Relaxed surfaces of Sr5Ti4O15 (C2/m)

Miller indices refer to the conventional cell with roughly a = 38.1 Å, b = 3.9 Å, c = 3.9 Å, beta = 91.8°. A slab's termination, or an adsorbate's site, needn't be the most stable one. Unless it was free, the lattice is the bulk crystal's, which may come from another functional.

A (100) slab (15 O, 5 Sr and 4 Ti atoms), relaxed in r2SCAN+U:
24
Lattice="3.9128 0 0 0 3.9351 0 0 0 33.0934" pbc="T T F"
O 0 1.445 7.691
Sr 1.956 0.302 8.65
O 0 2.49 8.722
O 0 0.383 10.615
Ti 0 2.257 10.703
O 1.956 2.339 10.731
Sr 1.956 0.312 12.633
O 0 2.336 12.645
O 0 0.364 14.59
Ti 0 2.283 14.597
O 1.956 2.332 14.601
Sr 1.956 0.348 16.547
O 0 2.316 16.547
O 0 0.333 18.504
Ti 0 2.348 18.496
O 1.956 2.299 18.493
O 0 2.295 20.448
Sr 1.956 0.384 20.46
O 1.956 2.293 22.362
Ti 0 2.375 22.39
O 0 0.314 22.479
Sr 1.956 0.394 24.444
O 0 2.142 24.371
O 0 3.186 25.403

A (110) slab (90 O, 30 Sr and 24 Ti atoms), relaxed in r2SCAN+U with the first 50 atoms held:
144
Lattice="7.8702 0 0 -0.8097 19.3688 0 0 0 27.0783" pbc="T T F"
Sr 1.064 10.886 11.593
Sr 4.999 10.886 11.593
O 3.144 12.993 11.807
O 7.079 12.993 11.807
Sr 1.118 14.876 11.998
Sr 5.053 14.876 11.998
O 3.14 16.84 12.197
O 7.075 16.84 12.197
Sr 1.158 18.776 12.394
Sr 5.093 18.776 12.394
O -0.015 1.344 12.59
O 3.921 1.344 12.59
Sr 2.008 3.307 12.79
Sr 5.943 3.307 12.79
O -0.018 5.19 12.981
O 3.917 5.19 12.981
Sr 2.061 7.297 13.195
Sr 5.996 7.297 13.195
O 2.301 9.777 13.447
O 6.236 9.777 13.447
O 3.342 10.791 13.55
O 7.277 10.791 13.55
O 1.192 12.678 13.741
O 5.127 12.678 13.741
Ti 3.053 12.77 13.75
Ti 6.989 12.77 13.75
O 3.147 14.696 13.946
O 7.082 14.696 13.946
O 1.173 16.631 14.142
Ti 3.092 16.639 14.143
O 5.108 16.631 14.142
Ti 7.027 16.639 14.143
O 3.125 18.578 14.34
O 7.06 18.578 14.34
Ti 0.033 1.149 14.537
Ti 3.968 1.149 14.537
O 1.953 1.157 14.538
O 5.888 1.157 14.538
O -0.022 3.092 14.734
O 3.913 3.092 14.734
Ti 0.072 5.018 14.93
Ti 4.007 5.018 14.93
O 1.934 5.109 14.939
O 5.869 5.109 14.939
O -0.216 6.997 15.131
O 3.719 6.997 15.131
O 0.824 8.011 15.234
O 4.759 8.011 15.234
Sr 1.064 10.491 15.486
Sr 4.999 10.491 15.486
Sr 1.128 11.781 7.853
O 2.939 13.464 7.971
O 7.196 13.581 7.959
Sr 5.102 15.176 8.259
Sr 1.141 15.32 8.332
O 3.13 17.27 8.302
O 7.069 17.273 8.306
O 0.009 1.787 8.69
O 3.938 1.786 8.69
O 2.644 10.114 8.707
Sr 1.175 19.141 8.696
Sr 5.115 19.135 8.683
Sr 2.061 3.707 9.103
Sr 5.998 3.709 9.099
O 0.054 5.698 9.15
O 3.999 5.695 9.147
O 6.344 10.189 9.405
Sr 2.654 7.769 9.471
Sr 6.538 7.775 9.51
O 7.384 11.193 9.63
O 2.907 11.075 9.808
Ti 3.13 13.151 9.791
Ti 7.001 13.175 9.793
O 5.09 13.141 9.85
O 1.136 13.209 9.921
O 3.19 15.108 10.053
O 6.988 15.135 10.087
O 1.168 17.026 10.24
Ti 3.137 17.023 10.187
Ti 7.048 17.027 10.196
O 5.097 17.122 10.242
O -0.752 19.007 10.43
O 3.107 19.002 10.426
Ti 0.036 1.542 10.576
Ti 3.971 1.538 10.572
O 1.989 1.623 10.629
O 5.923 1.55 10.618
O 0.023 3.52 10.823
O 4.031 3.517 10.822
O 0.751 8.457 10.755
O 4.647 8.457 10.827
Ti 0.161 5.407 11.016
Ti 4.1 5.404 11.017
O 2.03 5.461 11.052
O 5.964 5.533 11.06
O 0.04 7.448 11.552
O 3.921 7.421 11.566
O 3.207 12.512 15.659
O 6.962 12.501 15.67
Sr 5.025 14.424 16.013
Sr 1.077 14.477 15.982
O 3.118 16.422 16.108
O 7.06 16.421 16.11
Sr 5.084 18.349 16.388
Sr 1.139 18.357 16.394
O -0.013 0.928 16.505
O 3.915 0.906 16.493
Sr 1.983 2.881 16.774
Sr 5.991 2.859 16.798
O -0.026 4.747 16.84
O 3.932 4.863 16.881
Sr 6.041 6.645 17.079
Sr 2.15 6.853 17.302
O 6.894 10.123 17.326
O 1.127 12.353 17.327
O 3.081 10.239 17.358
Ti 2.972 12.407 17.553
Ti 6.97 12.39 17.566
O 5.073 12.182 17.653
O 3.116 14.243 17.83
O 7.022 14.226 17.839
Ti 3.023 16.258 17.934
Ti 6.957 16.268 17.941
O 1.169 16.176 18.001
O 5.102 16.193 17.997
O 3.095 18.124 18.231
O 7.048 18.117 18.234
Ti 4.012 0.734 18.319
Ti 0.078 0.766 18.344
O 1.92 0.708 18.396
O 5.852 0.679 18.383
O 4.297 7.538 18.521
O 3.924 2.619 18.603
O 7.186 10.75 18.634
O -0.064 2.611 18.658
O 1.959 4.509 18.71
Ti 4.027 4.541 18.706
O 5.827 4.632 18.724
O 2.852 10.819 18.697
Ti 0.129 4.595 18.805
O 0.034 6.595 18.764
Sr 4.981 9.836 18.995
O 3.646 6.425 19.214
O 0.023 5.979 20.072

A (20-1) slab (90 O, 30 Sr and 24 Ti atoms), relaxed in r2SCAN+U with the first 50 atoms held:
144
Lattice="7.8256 0 0 1.9564 19.5215 0 0 0 27.053" pbc="T T F"
Sr 3.913 18.577 11.584
Sr 7.826 18.577 11.584
O 3.913 0.985 11.912
O 7.826 0.985 11.912
O 1.956 10.57 12.06
O 5.869 10.57 12.06
Sr 1.956 2.931 12.172
Sr 5.869 2.931 12.172
O 3.913 4.903 12.567
O 7.826 4.903 12.567
O 3.913 12.527 12.578
O 7.826 12.527 12.578
Ti 1.956 12.487 12.663
Ti 5.869 12.487 12.663
Sr 1.956 6.898 12.762
Sr 5.869 6.898 12.762
O 1.956 9.397 12.924
O 5.869 9.397 12.924
O 1.956 14.413 12.88
O 5.869 14.413 12.88
Ti 1.956 16.332 13.247
O 3.913 16.343 13.201
Ti 5.869 16.332 13.247
O 7.826 16.343 13.201
O 1.956 18.262 13.527
O 5.869 18.262 13.527
Ti 3.913 0.669 13.806
Ti 7.826 0.669 13.806
O 1.956 0.659 13.852
O 5.869 0.659 13.852
O 3.913 7.604 14.129
O 7.826 7.604 14.129
O 3.913 2.589 14.173
O 7.826 2.589 14.173
Sr 3.913 10.104 14.291
Sr 7.826 10.104 14.291
Ti 3.913 4.514 14.39
Ti 7.826 4.514 14.39
O 1.956 4.474 14.475
O 5.869 4.474 14.475
O 1.956 12.098 14.486
O 5.869 12.098 14.486
Sr 3.913 14.07 14.881
Sr 7.826 14.07 14.881
O 3.913 6.432 14.993
O 7.826 6.432 14.993
O 1.956 16.017 15.141
O 5.869 16.017 15.141
Sr 3.913 17.947 15.469
Sr 7.826 17.947 15.469
Sr 3.902 19.383 7.969
O 3.748 1.8 8.082
O 7.99 1.814 8.091
O 1.553 11.236 8.279
O 6.038 11.224 8.365
Sr 5.902 3.426 8.477
Sr 1.971 3.51 8.552
O 7.8 5.432 8.63
O 3.975 5.52 8.643
O 3.843 12.976 8.691
O 7.788 13.29 8.677
O 5.888 9.882 8.829
O 2.181 10.019 8.786
Ti 2.013 13.055 8.84
Ti 5.964 13.054 8.831
Sr 6.19 7.405 8.951
Sr 2.341 7.511 8.953
O 3.881 17.127 9.02
O 2.015 15.041 9.113
O 5.741 15.033 9.109
Ti 5.895 16.845 9.449
Ti 1.962 16.851 9.447
O 7.804 16.919 9.39
O 1.965 18.891 9.53
O 5.824 18.882 9.527
Ti 3.952 1.239 9.821
Ti 7.788 1.241 9.833
O 1.953 1.279 10.036
O 5.863 1.415 9.997
O 8.224 8.174 10.124
O 4.31 8.22 10.179
Sr 7.902 10.675 10.223
O 3.886 3.275 10.323
O 7.831 3.261 10.35
Sr 4.009 10.75 10.296
Ti 3.988 5.141 10.461
Ti 7.887 5.131 10.46
O 1.947 5.233 10.56
O 5.865 5.191 10.596
O 1.941 12.72 10.619
O 5.881 12.75 10.621
Sr 7.84 14.63 10.937
O 3.761 7.142 11.007
O 7.638 7.135 10.972
Sr 3.928 14.624 10.964
O 2.049 16.703 11.244
O 5.769 16.698 11.244
O 4.013 0.303 15.81
O 7.733 0.298 15.809
O 6.021 9.86 16.047
Sr 1.942 2.371 16.116
Sr 5.854 2.378 16.089
O 2.144 9.866 16.081
O 3.901 4.251 16.432
O 7.841 4.282 16.434
O 3.917 11.811 16.457
O 7.835 11.768 16.493
Ti 1.895 11.87 16.593
Ti 5.794 11.86 16.592
O 1.951 13.74 16.703
O 5.896 13.727 16.73
Sr 1.88 6.326 16.83
Sr 5.773 6.252 16.757
O 1.558 8.827 16.929
O 5.472 8.781 16.874
O 7.829 15.723 17.017
O 3.919 15.586 17.056
Ti 1.994 15.761 17.221
Ti 5.83 15.763 17.232
O 1.947 17.632 17.523
O 5.915 17.641 17.526
Ti 3.887 0.156 17.604
Ti 7.82 0.151 17.606
O 1.978 0.083 17.663
O 4.041 1.969 17.944
O 7.767 1.961 17.94
O 7.858 19.396 18.033
Sr 7.441 9.491 18.1
Sr 3.592 9.596 18.102
Ti 3.818 3.948 18.222
Ti 7.769 3.947 18.213
O 3.894 7.119 18.224
O 7.601 6.982 18.267
O 1.994 3.712 18.376
O 5.938 4.025 18.362
O 5.807 11.481 18.41
O 1.982 11.57 18.423
Sr 7.811 13.491 18.501
Sr 3.88 13.576 18.576
O 3.744 5.778 18.688
O 8.229 5.766 18.774
O 1.792 15.187 18.962
O 6.034 15.202 18.971
Sr 7.836 17.14 19.084

A (112) slab (90 O, 30 Sr and 24 Ti atoms), relaxed in r2SCAN+U with the first 52 atoms held:
144
Lattice="8.7593 0 0 1.3841 19.3362 0 0 0 25.7623" pbc="T T F"
Ti 7.064 5.376 10.875
O 6.674 16.886 11.055
Sr 2.288 18.826 11.204
O 5.277 1.431 11.352
Ti 4.887 12.941 11.532
Sr 0.922 3.394 11.564
O 5.017 10.937 11.623
O 9.315 12.841 11.618
O 5.275 5.284 11.669
O 7.402 8.318 11.794
O 4.929 14.863 11.775
Sr 0.946 7.386 11.944
Ti 4.905 16.813 11.888
O 9.306 16.802 11.931
O 4.92 18.754 12.079
O 7.909 1.369 12.228
Sr 7.51 10.785 12.215
Ti 3.551 1.357 12.27
O 3.526 3.308 12.384
O 1.054 9.853 12.364
O 7.9 5.33 12.541
O 3.438 7.234 12.535
O 3.18 12.887 12.49
Ti 3.568 5.23 12.627
Sr 7.534 14.777 12.595
O 3.178 16.74 12.807
Sr 7.552 18.681 12.955
O 1.781 1.285 13.104
Sr 6.185 3.248 13.316
Ti 1.392 12.795 13.283
O 1.78 5.138 13.421
O 1.521 10.792 13.375
O 5.819 12.696 13.37
O 3.906 8.173 13.546
O 1.434 14.717 13.527
Ti 1.409 16.668 13.64
Sr 6.209 7.241 13.696
O 5.81 16.656 13.682
O 1.424 18.608 13.831
O 4.413 1.223 13.98
Ti 8.814 1.212 14.022
Sr 4.014 10.639 13.967
O 8.79 3.163 14.135
O 6.317 9.707 14.116
O 8.444 12.741 14.242
O 4.404 5.184 14.293
O 8.702 7.088 14.287
Sr 4.038 14.631 14.347
Ti 8.832 5.084 14.379
O 8.442 16.594 14.559
Sr 4.056 18.535 14.707
O 7.045 1.14 14.855
O 3.647 12.093 7.254
O 2.694 18.114 7.307
O 3.134 1.173 7.829
Sr 9.19 18.894 7.839
O 3.531 15.144 7.877
O 5.774 8.829 8.166
O 7.219 13.223 8.194
Ti 3.021 13.346 8.215
O 3.334 5.894 8.323
Sr 7.822 3.661 8.353
Sr 5.659 11.17 8.354
Ti 2.973 16.854 8.436
Sr 7.725 7.682 8.506
O 7.42 17.242 8.518
O 1.669 3.696 8.746
O 8.002 10.191 8.713
O 6.236 1.726 8.774
Ti 1.905 1.853 8.82
O 1.36 13.08 8.963
O 0.143 1.307 9.105
O 6.25 5.447 9.11
Sr 5.888 15.138 9.08
Ti 1.891 5.622 9.232
O 1.28 7.561 9.414
O 1.41 16.915 9.35
Sr 5.837 19.119 9.38
Ti 8.247 13.129 9.583
Sr 4.512 3.828 9.657
O 8.729 5.484 9.775
Sr 4.517 7.603 9.808
O 2.225 8.577 9.772
O 8.367 11.009 9.765
O 4.01 13.099 9.797
O 4.144 17.148 9.908
O 8.326 14.982 10.079
Ti 8.297 16.919 10.093
O 8.495 18.897 10.327
Sr 2.122 10.955 10.421
O 2.586 1.498 10.486
Ti 6.93 1.473 10.491
O 4.548 10.208 10.458
O 7.217 3.399 10.676
O 6.889 7.403 10.803
O 6.626 12.975 10.751
O 2.597 5.401 10.873
Sr 2.068 14.867 11.001
Sr 2.875 3.068 14.926
O 7.074 10.562 14.986
O 7.085 4.993 15.129
Ti 6.771 12.653 15.102
O 2.279 12.684 15.16
O 6.494 14.497 15.236
O 2.379 16.481 15.393
O 0.523 6.657 15.518
Sr 2.977 6.879 15.547
Ti 6.602 16.608 15.533
O 6.719 18.47 15.525
O 2.637 9.388 15.733
O 0.933 1.084 15.823
O 5.393 2.975 15.843
Ti 5.462 1.002 15.976
O 4.943 12.137 16.092
Sr 9.208 14.601 16.095
O 1.063 4.338 16.23
O 5.527 6.905 16.219
O 3.876 9.093 16.22
Sr 9.338 10.649 16.338
Ti 5.509 4.748 16.38
O 4.921 16.486 16.363
O 3.539 1.026 16.584
Ti 3.26 12.646 16.721
Sr 9.101 18.122 16.744
Sr 7.923 2.796 16.823
O 7.531 12.528 16.825
O 3.655 4.821 17.02
O 7.532 16.162 17.055
Ti 3.029 16.417 17.118
Sr 5.964 10.122 17.207
O 3.544 14.423 17.219
Ti 1.955 0.849 17.332
O 5.817 7.657 17.302
O 6.484 0.835 17.394
O 2.997 18.366 17.537
O 8.003 9.034 17.565
Sr 6.004 14.447 17.65
Ti 2.021 4.294 17.78
O 6.565 4.678 17.751
Sr 8.128 6.639 17.761
O 2.416 11.6 17.783
O 1.509 16.084 17.868
O 1.549 2.428 18.219
O 1.306 5.533 18.718

A (11-2) slab (90 O, 30 Sr and 24 Ti atoms), relaxed in r2SCAN+U with the first 61 atoms held:
144
Lattice="8.7593 0 0 -2.1116 19.2703 0 0 0 26.7677" pbc="T T F"
O 1.768 0.028 11.186
Ti 1.783 1.978 11.2
Ti 1.8 5.867 11.204
O -0.334 15.396 11.237
O 4.043 17.342 11.216
O 4.051 13.369 11.264
O -0.247 11.473 11.443
O 2.138 8.881 11.851
O 0.013 1.982 12.037
O 0.012 5.847 12.002
Sr 2.246 11.375 12.046
Sr 4.4 0.035 12.065
Sr 4.418 3.956 12.069
Sr 4.442 7.966 12.085
O 6.676 13.494 12.129
Sr 2.27 15.385 12.061
O 6.674 17.36 12.094
O 4.55 10.461 12.279
O 6.934 7.868 12.688
O 7.031 0.043 12.944
O 2.645 2 12.915
O 7.022 3.945 12.893
O 2.637 5.972 12.866
Ti 4.887 13.475 12.927
Ti 4.905 17.363 12.93
Ti 7.046 1.992 12.958
Ti 7.064 5.881 12.961
O 0.555 13.383 13.022
O 4.929 15.41 12.995
O 0.547 17.356 12.973
O 5.017 11.488 13.201
O 7.402 8.895 13.609
Sr 0.904 0.05 13.823
O 5.277 1.996 13.794
Sr 0.922 3.97 13.827
O 5.275 5.862 13.76
Sr 0.946 7.98 13.843
Sr 7.51 11.389 13.804
Sr -1.226 15.399 13.819
O 3.18 13.508 13.886
O 3.178 17.374 13.852
O 1.054 10.475 14.037
O 3.438 7.882 14.445
O 7.9 5.987 14.624
O 3.536 0.057 14.702
Ti 3.551 2.006 14.716
O 7.909 2.014 14.673
O 3.526 3.959 14.651
Ti 3.568 5.895 14.719
Ti 1.392 13.489 14.685
Ti 1.409 17.378 14.688
O 5.81 17.37 14.731
O 5.819 13.397 14.78
O 1.434 15.425 14.753
O 1.521 11.502 14.958
O 3.906 8.909 15.367
O 1.78 5.876 15.518
Sr 6.167 0.064 15.581
O 1.781 2.01 15.552
Sr 4.014 11.404 15.561
Sr 4.038 15.414 15.577
O 1.865 13.38 7.829
O 1.884 17.318 7.842
O 4.912 6.859 7.895
O 0.621 9.137 8.368
Sr 2.732 8.274 8.526
Sr 0.584 15.349 8.524
Sr 0.498 11.488 8.623
O 4.736 13.393 8.662
O 4.816 17.309 8.686
Sr 0.555 19.087 8.728
O 5.512 3.879 8.814
Sr 2.351 3.964 8.754
O 5.323 0.401 8.98
O 5.436 7.613 9.069
O 3.832 10.321 9.205
Ti 3.049 13.467 9.179
Ti 3.117 17.212 9.169
O 0.994 2.116 9.418
Ti 5.247 5.704 9.416
O 1.008 5.809 9.441
O -1.059 17.332 9.422
Ti 5.262 2.074 9.515
O -1.126 13.368 9.466
O 2.947 15.367 9.543
O 2.876 11.311 9.565
Sr 5.659 15.348 10
Sr -0.532 8.035 10.061
O 3.579 2.149 10.17
O 3.644 5.608 10.181
Sr 5.639 11.75 10.181
Sr 5.8 18.975 10.209
Sr 8.071 3.932 10.479
O 1.409 13.334 10.489
O 1.466 17.552 10.459
O -0.919 10.516 10.574
O 1.961 7.839 10.842
O 6.282 5.802 10.921
O 6.232 2.088 11.019
Ti -0.366 13.507 11.093
Ti -0.332 17.31 11.114
O 1.847 3.946 11.231
Sr 6.315 4.06 15.547
Sr 6.315 7.885 15.707
O -0.313 13.459 15.739
O -0.295 17.241 15.75
O 4.483 6.106 16.312
O 0.109 7.95 16.344
O 4.539 1.805 16.415
O -0.048 3.925 16.386
O 6.743 11.349 16.368
Ti 6.606 13.479 16.435
Ti 6.594 17.435 16.378
O 2.193 13.496 16.543
O 2.362 17.203 16.51
O -1.892 19.188 16.535
Ti 0.236 5.746 16.747
O 6.797 15.338 16.706
Ti 0.164 2.073 16.753
O 0.72 8.899 17.138
Sr 0.542 15.398 17.124
O 4.791 13.46 17.248
O 7.187 6.029 17.274
Sr 0.525 11.305 17.251
O 7.102 1.729 17.402
O 4.946 17.334 17.391
Sr 2.807 0.387 17.641
Sr 2.85 7.667 17.664
O 7.013 12.013 17.662
O 5.358 4.086 17.889
O 5.349 7.941 17.938
Ti 5.417 2.325 18.005
Ti 5.389 6.165 18.076
O 2.96 11.425 18.121
Ti 3.174 13.432 18.055
Ti 3.23 17.061 18.143
O 1.16 2.102 18.187
O 1.205 5.851 18.185
O 2.792 15.227 18.526
Sr 2.705 4.001 18.842
O 2.081 12.193 19.046
O 2.343 18.213 19.004
O 4.122 1.903 19.116
O 4.005 6.005 19.195

A (71-1) slab (75 O, 25 Sr and 20 Ti atoms), relaxed in r2SCAN+U:
120
Lattice="5.5493 0 0 0.8684 21.3276 0 0 0 27.9259" pbc="T T F"
O 2.185 2.449 7.352
O 1.364 9.605 7.872
O 4.597 1.167 8.043
O 3.639 11.306 8.013
Sr 5.998 11.84 8.004
O 2.911 3.516 8.077
Sr 5.67 3.433 8.154
O 3.788 8.083 8.327
Ti 6.178 18.284 8.37
Ti 2.931 9.807 8.664
O 2.098 14.053 8.684
O 4.908 14.096 8.685
O 0.849 16.58 8.675
Ti 3.119 1.636 8.876
Sr 3.516 16.067 9.03
O 4.583 18.662 8.978
O 1.803 19.084 9.374
Sr 0.377 7.998 9.469
O 0.591 5.437 9.556
O 3.201 7.978 9.694
Ti 0.746 14.543 9.711
O 3.522 21.307 9.717
Sr 0.123 0.124 9.96
O 1.227 2.451 10.109
O 4.048 2.409 10.344
O 4.984 10.435 10.286
O 2.16 10.553 10.301
Sr 3.48 12.687 10.295
Sr 2.756 4.612 10.576
O 5.362 4.923 10.721
O 0.725 12.932 10.745
Ti 3.607 19.556 10.676
O 4.946 15.52 11.038
O 2.143 15.463 11.099
Ti 0.69 11.068 11.373
O 3.518 17.806 11.396
Ti 5.599 2.967 11.519
Sr 0.842 17.676 11.603
O 5.113 20.033 11.63
O 5.825 8.142 11.905
O 2.335 20.163 11.905
Sr 3.454 9.233 12.129
Ti 3.566 15.879 12.229
O 5.56 1.156 12.288
Sr 2.809 1.275 12.324
O 0.773 9.381 12.501
O 1.486 3.503 12.627
O 4.271 3.576 12.758
O 2.625 5.799 12.788
O 2.202 11.678 12.807
O 4.959 11.766 12.809
Sr 0.768 14.036 13.075
O 3.569 14.207 13.135
Sr 5.571 6.022 13.158
Ti 0.885 20.776 13.191
O 3.181 7.051 13.308
O 5.036 16.605 13.528
O 2.28 16.657 13.669
Ti 3.535 12.346 13.874
O 0.837 18.949 13.963
Sr 3.611 18.949 13.963
Ti 2.819 4.225 14.052
O 4.943 21.242 14.257
O 2.187 21.294 14.398
O 3.174 9.521 14.618
Ti 0.789 17.122 14.735
O 2.785 2.364 14.791
Sr 0.784 10.55 14.768
Sr 5.586 2.535 14.851
O 1.395 4.805 15.117
O 4.152 4.894 15.119
O 3.73 10.772 15.138
O 2.083 12.995 15.168
O 4.869 13.069 15.299
O 5.582 7.19 15.425
Sr 3.545 15.296 15.601
O 0.795 15.416 15.638
Ti 2.788 0.692 15.697
Sr 2.901 7.338 15.797
O 0.53 8.429 16.021
O 4.888 17.736 16.02
O 2.11 17.866 16.296
Sr 0.831 20.223 16.323
Ti 0.756 13.604 16.407
O 3.705 20.092 16.53
Ti 5.665 5.503 16.553
O 4.211 1.108 16.827
O 1.409 1.052 16.888
O 5.629 3.639 17.181
O 0.993 11.648 17.205
Sr 3.598 11.959 17.349
Ti 3.616 18.343 17.25
Sr 2.875 3.884 17.631
O 4.195 6.019 17.625
O 1.371 6.136 17.64
O 2.307 14.162 17.582
O 5.127 14.12 17.817
Sr 0.682 16.447 17.966
Ti 5.609 2.028 18.215
O 3.153 8.593 18.232
O 3.701 16.592 18.208
O 5.763 11.134 18.37
Sr 0.428 8.573 18.457
O 5.42 18.814 18.552
Sr 2.838 0.505 18.896
O 2.64 19.237 18.948
Ti 3.235 14.935 19.05
O 1.446 2.476 19.241
O 4.257 2.518 19.242
Ti 3.424 6.764 19.262
O 6.374 21.319 19.251
O 2.567 8.488 19.599
Ti 1.045 19.615 19.556
Sr 0.685 13.138 19.772
O 3.444 13.055 19.849
Sr 0.357 4.731 19.922
O 2.715 5.265 19.913
O 1.757 15.404 19.882
O 4.99 6.967 20.054
O 4.169 14.122 20.574

A (22-1) slab (90 O, 30 Sr and 24 Ti atoms), relaxed in r2SCAN+U with the first 58 atoms held:
144
Lattice="8.7892 0 0 -1.596 19.3199 0 0 0 26.4631" pbc="T T F"
O 6.123 1.689 11.195
O 1.723 3.64 11.339
O 2.48 8.598 11.319
Ti 1.806 5.573 11.436
Sr 2.695 11.092 11.392
O 6.12 5.544 11.475
O 7.204 13.091 11.48
O 1.548 7.548 11.708
Sr 2.743 15.093 11.657
O 7.187 17.053 11.774
Sr 2.779 19.004 11.922
O -0.033 1.636 12.069
O 5.605 11.142 12.135
Sr 4.411 3.596 12.186
O -0.05 5.598 12.364
O 1.033 13.145 12.369
Ti 5.347 13.116 12.407
Sr 4.458 7.597 12.451
O 4.674 10.091 12.524
O 5.431 15.05 12.505
O 1.03 17.001 12.649
Ti 5.382 16.996 12.67
O 5.411 18.941 12.795
O 2.6 1.562 12.942
Ti 7.037 1.567 12.921
O 6.988 3.513 13.086
O 7.745 8.472 13.066
Sr -0.829 10.966 13.139
O 2.596 5.418 13.222
Ti 7.072 5.447 13.184
O 3.68 12.965 13.227
Sr -0.781 14.967 13.404
O 6.814 7.421 13.455
O 3.663 16.927 13.521
Sr -0.745 18.878 13.669
O 5.232 1.51 13.816
Sr 0.887 3.47 13.933
O 2.082 11.015 13.883
O 5.215 5.472 14.111
O 6.299 13.019 14.116
Sr 0.935 7.471 14.198
Ti 1.823 12.99 14.154
O 1.15 9.965 14.271
O 1.907 14.923 14.252
Ti 1.858 16.87 14.417
O 6.295 16.874 14.396
O 1.888 18.815 14.543
Ti 3.513 1.441 14.668
O 7.865 1.436 14.689
O 3.464 3.387 14.833
O 4.222 8.345 14.814
Ti 3.548 5.32 14.931
Sr 4.437 10.84 14.887
O 7.862 5.292 14.969
O 0.156 12.838 14.974
O 3.29 7.295 15.202
Sr 4.485 14.841 15.152
O 0.139 16.801 15.269
O 4.022 1.98 7.872
O 4.727 12.24 7.954
O 4.059 5.914 8.141
Sr 0.689 15.322 8.345
O 3.972 15.318 8.491
Sr 2.733 0.156 8.574
Sr 2.735 3.958 8.644
O 6.938 2.021 8.685
O 3.85 18.744 8.724
O 6.953 5.847 8.93
O 3.823 11.483 8.862
Ti 3.683 13.446 9.011
O -0.844 13.628 8.959
Sr 2.762 7.571 9.107
O -0.764 17.126 9.13
Ti 5.251 2.078 9.21
Ti 3.637 17.091 9.235
O 1.046 1.784 9.396
Ti 5.301 5.785 9.483
O 6.057 8.829 9.508
Sr 6.455 11.133 9.606
O 1.955 13.545 9.561
O 5.021 3.836 9.7
O 1.057 5.726 9.718
O 1.912 17.059 9.766
Sr 7.874 0.226 9.968
O 5.169 7.794 10.04
Sr 6.399 15.25 10.024
Sr 7.884 3.892 10.098
O 0.414 11.345 10.137
O 3.556 1.537 10.451
Ti 0.038 13.256 10.546
Sr 7.871 7.52 10.6
O 4.561 13.473 10.58
O 3.501 5.872 10.805
O -0.31 10.268 10.844
O 0.19 15.184 10.818
O 4.538 17.014 10.815
Ti -0.004 17.189 10.858
O 0.154 19.017 11.017
Ti 1.774 1.766 11.073
Sr 4.612 18.637 15.355
Sr 6.144 3.347 15.496
O 6.907 10.602 15.625
O 1.78 1.419 15.799
O 2.816 12.66 15.795
O 1.751 5.259 15.897
Sr 6.318 7.347 15.911
Ti 7.108 12.981 16.007
O 7.164 14.794 16.096
O 2.888 16.908 16.161
Ti 8.68 1.272 16.323
O -1.516 18.793 16.322
O 7.534 9.498 16.427
Ti 7.203 16.746 16.443
O 4.463 1.558 16.473
Ti -0.024 5.134 16.645
Sr 0.888 10.911 16.597
O 0.165 3.274 16.79
O 4.262 5.126 16.794
O 5.415 12.625 16.794
O 0.138 7.182 16.958
O 5.407 16.906 17.135
Sr 2.647 3.242 17.222
O 7.074 1.316 17.361
O 6.929 5.068 17.43
Sr 1.119 18.36 17.358
O 3.962 10.673 17.49
O -0.8 12.452 17.525
Ti 3.485 12.671 17.475
O 3.647 14.574 17.547
Sr 2.751 7.338 17.647
O 2.861 9.714 17.552
Sr 0.726 14.588 17.789
Ti 3.665 16.365 17.76
O -0.585 16.651 17.867
Ti 5.357 1.526 18.088
O 0.515 6.312 18.098
Sr 6.338 10.761 18.067
Ti 5.335 5.093 18.249
O 5.243 7.157 18.329
O 2.036 12.517 18.414
O 4.899 3.307 18.689
O 4.531 0.223 18.796
O 2.301 16.658 18.785
O 4.444 6.408 19.336

A (110) slab (45 O, 15 Sr and 12 Ti atoms), relaxed in r2SCAN+U with the first 26 atoms held:
72
Lattice="3.9351 0 0 -0.8097 19.3688 0 0 0 26.9753" pbc="T T F"
O 2.301 9.777 11.49
O 3.342 10.791 11.593
O 1.192 12.678 11.784
Ti 3.053 12.77 11.794
O 3.147 14.696 11.989
O 1.173 16.631 12.186
Ti 3.092 16.639 12.186
O 3.125 18.578 12.383
Ti 0.033 1.149 12.58
O 1.953 1.157 12.581
O -0.022 3.092 12.778
Ti 0.072 5.018 12.973
O 1.934 5.109 12.982
O -0.216 6.997 13.174
O 0.824 8.011 13.277
Sr 1.064 10.491 13.529
O 3.144 12.598 13.743
Sr 1.118 14.48 13.934
O 3.14 16.444 14.133
Sr 1.158 18.381 14.33
O -0.015 0.948 14.526
Sr 2.008 2.912 14.726
O -0.018 4.795 14.917
Sr 2.061 6.902 15.131
O 2.301 9.382 15.383
O 3.342 10.396 15.486
O 1.114 13.164 7.918
O 3.051 11.234 8
Ti 3.074 12.996 8.034
O 3.086 15.175 8.072
O 1.123 17.087 8.308
Ti 3.139 16.953 8.37
O 3.084 19.032 8.466
O 1.915 1.582 8.721
Ti 0.052 1.456 8.77
O -0.059 3.515 8.885
O -0.263 7.368 8.9
O 1.892 5.482 9.093
Ti 0.074 5.31 9.164
Sr 1.062 10.77 9.414
O 0.331 8.238 9.782
O 3.12 13.089 9.875
Sr 1.13 14.847 9.926
O 3.12 16.872 10.216
Sr 1.168 18.731 10.34
O -0.021 1.365 10.615
Sr 2.003 3.243 10.721
O -0.025 5.297 10.999
Sr 2.175 7.295 11.194
O 1.179 12.381 15.668
Ti 3.041 12.356 15.802
O 3.134 14.322 15.883
Ti 3.114 16.185 16.147
O 1.162 16.254 16.105
O 3.122 18.187 16.29
Ti 0.004 0.683 16.543
O 1.959 0.748 16.5
O 0.112 7.586 16.453
O -0.019 2.671 16.686
Ti 0.013 4.528 16.928
O 1.942 4.609 16.863
O -0.052 6.533 17.427
O 3.15 12.336 17.647
Sr 1.127 14.003 17.676
Sr -0.093 9.618 17.888
O 3.134 16.095 18.044
Sr 1.156 17.916 18.039
O -0.008 0.573 18.44
Sr 1.974 2.436 18.437
O -0.033 4.391 18.819
Sr 1.919 6.324 18.907
O 1.894 8.636 18.868
